Relaxed point defects in SrRh2B2 (Fddd)

Each is one defect in a periodic cell, named by the atoms that it adds and removes. Nearby atoms may have rearranged, and its site needn't be the most stable one. Unless it was free, the lattice is the bulk crystal's, which may come from another functional.

One interstitial Se atom (B32Rh32SeSr16), relaxed in r2SCAN with the lattice free:
81
Lattice="6.0214 9.4238 0 -0.0082 18.8528 0.0001 12.0468 9.4211 10.7742" pbc="T T T"
Rh 5.275 12.953 0.037
Rh 5.271 22.379 0.044
Rh 2.261 17.667 0.059
B 4.047 9.057 1.177
B 6.504 16.848 1.177
Sr 3.809 5.839 1.337
Sr 6.771 10.602 1.344
B 3.789 12.191 1.345
B 6.761 13.715 1.345
Sr 3.779 15.304 1.344
Sr 6.742 20.067 1.337
B 3.758 21.639 1.337
B 6.784 23.119 1.337
B 3.733 18.413 1.359
B 6.81 26.346 1.359
Se 8.286 17.665 2.156
Rh 5.328 8.223 2.628
Rh 8.283 12.966 2.625
Rh 5.223 17.682 2.628
Rh 8.29 22.364 2.625
Rh 3.743 10.56 2.748
Rh 6.808 15.345 2.748
Rh 3.746 20.043 2.743
Rh 6.797 24.715 2.743
B 5.315 6.606 4.045
B 5.268 9.856 4.037
B 8.272 11.353 4.022
Sr 5.275 12.953 3.966
B 8.307 14.562 4.045
B 5.283 16.049 4.037
B 5.235 19.299 4.045
B 8.265 20.767 4.045
Sr 5.271 22.379 4.027
B 8.3 23.976 4.022
Sr 8.282 27.091 4.012
Sr 8.286 17.665 4.775
Rh 6.776 10.614 5.308
Rh 9.835 15.277 5.343
Rh 6.737 20.053 5.343
Rh 9.796 24.715 5.308
Rh 8.284 12.955 5.434
Rh 11.323 17.655 5.434
Rh 8.288 22.375 5.434
Rh 11.27 27.098 5.434
Sr 9.788 10.613 6.716
B 9.783 13.679 6.736
Sr 12.814 15.288 6.716
B 12.831 18.421 6.675
B 12.794 21.641 6.712
B 9.8 23.112 6.712
B 9.763 26.332 6.675
B 12.811 31.074 6.736
B 9.901 16.893 6.827
Sr 9.821 20.073 6.763
Sr 12.773 24.681 6.763
B 12.692 27.86 6.827
Rh 14.312 17.662 7.924
Rh 11.301 12.95 8.014
Rh 11.297 22.377 8.022
Rh 14.307 27.088 8.042
Rh 9.784 15.295 8.144
Rh 12.807 20.034 8.103
Rh 9.786 24.719 8.103
Rh 12.809 29.458 8.144
B 14.297 16.014 9.335
B 14.326 19.31 9.335
B 11.321 11.345 9.41
B 11.281 14.556 9.41
Sr 11.29 17.693 9.381
B 11.303 20.765 9.421
Sr 14.295 22.385 9.43
B 11.291 23.988 9.421
B 14.294 25.478 9.427
Sr 11.303 27.06 9.381
B 14.321 28.699 9.427
Sr 14.32 31.792 9.43
Rh 14.312 17.662 10.583
Rh 12.787 15.289 10.654
Rh 15.836 20.035 10.654
Rh 12.8 24.729 10.714
Rh 15.815 29.447 10.714
